Relaxed structures from a DFT study of MoO(NH)Cl4 adsorbed on Mo/N-terminated β-Mo2N(001)

They can include metastable forms and reference structures, such as a clean host or a free molecule. Learned potentials proposed many of the starting structures, and made any amorphous part.

A slab (Cl4HMo73N37O), relaxed in rev-vdW-DF2 with the first 72 atoms held:
116
Lattice="12.0037 0 0 -3.0009 9.0027 0 0 0 27.5" pbc="T T F"
Mo 1.511 1.5 6
Mo 7.512 1.5 6
Mo -1.49 4.501 6
Mo 4.511 4.501 6
Mo 1.51 7.502 6
Mo 7.512 7.502 6
N 0.01 0 6.094
N 6.012 0 6.094
N 3.011 3.001 6.094
N 9.013 3.001 6.094
N 0.01 6.002 6.094
N 6.012 6.002 6.094
Mo 4.511 1.5 6.189
Mo 10.513 1.5 6.189
Mo 1.511 4.501 6.189
Mo 7.512 4.501 6.189
Mo -1.49 7.502 6.189
Mo 4.511 7.502 6.189
Mo 3.011 0 7.997
Mo 9.013 0 7.997
Mo 0.01 3.001 7.997
Mo 6.012 3.001 7.997
Mo 3.011 6.002 7.997
Mo 9.013 6.002 7.997
N 1.511 1.5 8.091
N 7.512 1.5 8.091
N -1.49 4.501 8.091
N 4.511 4.501 8.091
N 1.51 7.502 8.091
N 7.512 7.502 8.091
Mo 0.01 0 8.185
Mo 6.012 0 8.185
Mo 3.011 3.001 8.185
Mo 9.013 3.001 8.185
Mo 0.01 6.002 8.185
Mo 6.012 6.002 8.185
Mo 4.511 1.5 9.993
Mo 10.513 1.5 9.993
Mo 1.511 4.501 9.993
Mo 7.512 4.501 9.993
Mo -1.49 7.502 9.993
Mo 4.511 7.502 9.993
N 3.011 0 10.088
N 9.013 0 10.088
N 0.01 3.001 10.088
N 6.012 3.001 10.088
N 3.011 6.002 10.088
N 9.013 6.002 10.088
Mo 1.511 1.5 10.182
Mo 7.512 1.5 10.182
Mo -1.49 4.501 10.182
Mo 4.511 4.501 10.182
Mo 1.51 7.502 10.182
Mo 7.512 7.502 10.182
Mo 0.01 0 11.99
Mo 6.012 0 11.99
Mo 3.011 3.001 11.99
Mo 9.013 3.001 11.99
Mo 0.01 6.002 11.99
Mo 6.012 6.002 11.99
N 4.511 1.5 12.084
N 10.513 1.5 12.084
N 1.511 4.501 12.084
N 7.512 4.501 12.084
N -1.49 7.502 12.084
N 4.511 7.502 12.084
Mo 3.011 0 12.178
Mo 9.013 0 12.178
Mo 0.01 3.001 12.178
Mo 6.012 3.001 12.178
Mo 3.011 6.002 12.178
Mo 9.013 6.002 12.178
Mo 1.499 1.513 14.021
N 2.982 3.034 14.039
N -0.005 6.022 14.04
N -2.981 8.997 14.042
N 6.005 0.004 14.128
N 9.024 2.986 14.058
Mo 4.506 4.489 14.142
N 6.054 5.974 14.06
Mo 1.541 7.532 14.13
Mo 7.476 1.471 14.178
Mo 4.521 1.622 14.215
Mo -1.487 4.502 14.166
Mo 1.471 4.508 14.238
Mo -1.525 7.461 14.235
Mo 4.529 7.457 14.212
Mo 7.55 7.488 14.169
Mo 10.549 1.516 14.254
Mo 7.527 4.487 14.267
Mo -0.009 3.015 15.962
Mo 9.036 2.995 16.047
Mo -0.019 5.993 16.03
Mo 2.992 5.965 15.979
Mo 8.992 5.981 15.973
Mo 5.958 6.069 16.047
Mo 6.069 8.996 15.985
Mo 9.002 8.966 16.048
Mo 3.03 0.042 16.094
N 1.421 1.52 16.094
Mo 6.021 3.038 16.052
Mo 2.985 3.016 16.189
N 1.494 7.43 16.217
Mo 3.399 8.657 16.246
O 4.939 1.095 16.297
N 7.618 1.499 16.278
N 4.506 4.548 16.265
N 10.495 4.513 16.355
N 7.519 7.471 16.359
Mo 4.024 1.391 18.243
N 2.858 2.882 18.17
Cl -0.718 8.657 18.39
Cl 5.973 2.936 18.505
Cl 3.006 8.604 18.651
H 2.457 3.378 18.974
Cl 3.82 1.52 20.58

A slab (Cl4HMo73N37O), relaxed in rev-vdW-DF2 with the first 72 atoms held:
116
Lattice="12.0037 0 0 -3.0009 9.0027 0 0 0 27.5" pbc="T T F"
Mo 1.511 1.5 6
Mo 7.512 1.5 6
Mo -1.49 4.501 6
Mo 4.511 4.501 6
Mo 1.51 7.502 6
Mo 7.512 7.502 6
N 0.01 0 6.094
N 6.012 0 6.094
N 3.011 3.001 6.094
N 9.013 3.001 6.094
N 0.01 6.002 6.094
N 6.012 6.002 6.094
Mo 4.511 1.5 6.189
Mo 10.513 1.5 6.189
Mo 1.511 4.501 6.189
Mo 7.512 4.501 6.189
Mo -1.49 7.502 6.189
Mo 4.511 7.502 6.189
Mo 3.011 0 7.997
Mo 9.013 0 7.997
Mo 0.01 3.001 7.997
Mo 6.012 3.001 7.997
Mo 3.011 6.002 7.997
Mo 9.013 6.002 7.997
N 1.511 1.5 8.091
N 7.512 1.5 8.091
N -1.49 4.501 8.091
N 4.511 4.501 8.091
N 1.51 7.502 8.091
N 7.512 7.502 8.091
Mo 0.01 0 8.185
Mo 6.012 0 8.185
Mo 3.011 3.001 8.185
Mo 9.013 3.001 8.185
Mo 0.01 6.002 8.185
Mo 6.012 6.002 8.185
Mo 4.511 1.5 9.993
Mo 10.513 1.5 9.993
Mo 1.511 4.501 9.993
Mo 7.512 4.501 9.993
Mo -1.49 7.502 9.993
Mo 4.511 7.502 9.993
N 3.011 0 10.088
N 9.013 0 10.088
N 0.01 3.001 10.088
N 6.012 3.001 10.088
N 3.011 6.002 10.088
N 9.013 6.002 10.088
Mo 1.511 1.5 10.182
Mo 7.512 1.5 10.182
Mo -1.49 4.501 10.182
Mo 4.511 4.501 10.182
Mo 1.51 7.502 10.182
Mo 7.512 7.502 10.182
Mo 0.01 0 11.99
Mo 6.012 0 11.99
Mo 3.011 3.001 11.99
Mo 9.013 3.001 11.99
Mo 0.01 6.002 11.99
Mo 6.012 6.002 11.99
N 4.511 1.5 12.084
N 10.513 1.5 12.084
N 1.511 4.501 12.084
N 7.512 4.501 12.084
N -1.49 7.502 12.084
N 4.511 7.502 12.084
Mo 3.011 0 12.178
Mo 9.013 0 12.178
Mo 0.01 3.001 12.178
Mo 6.012 3.001 12.178
Mo 3.011 6.002 12.178
Mo 9.013 6.002 12.178
N 3.039 2.959 14.033
N 3.029 8.98 14.044
N 11.974 0.028 14.055
Mo 1.501 1.508 14.116
N 9.004 3.016 14.059
Mo 4.518 4.468 14.127
N 0.028 5.993 14.114
N 6.005 5.998 14.055
Mo 1.476 7.486 14.111
Mo 4.557 1.489 14.233
Mo 7.509 1.499 14.165
Mo 1.498 4.383 14.216
Mo -1.446 4.523 14.174
Mo 4.544 7.527 14.246
Mo 7.488 7.531 14.156
Mo -1.499 7.552 14.209
Mo 10.511 1.523 14.268
Mo 7.465 4.462 14.254
Mo 6.063 -0.001 16.034
Mo 3.027 0.052 15.969
Mo 6.056 2.973 15.977
Mo 9.013 2.985 16.048
Mo 6.019 6.025 16.046
Mo 8.946 5.995 15.969
Mo -2.946 8.91 16.047
Mo 6.029 8.998 15.975
Mo -0.009 2.938 16.064
Mo 3.101 3.036 16.114
N 1.526 1.471 16.212
N 4.643 4.471 16.225
Mo 3.006 6.01 16.18
Mo -0.391 6.319 16.214
N 1.515 7.579 16.202
N 10.407 4.501 16.279
O 1.079 4.882 16.268
N 7.55 1.477 16.359
N 7.498 7.516 16.357
N 3.208 6.047 18.186
Mo 1.91 4.708 18.281
Cl 3.412 2.793 18.51
Cl 0.007 2.93 18.528
Cl -0.035 6.294 18.631
H 3.752 6.526 18.914
Cl 2.116 4.8 20.622
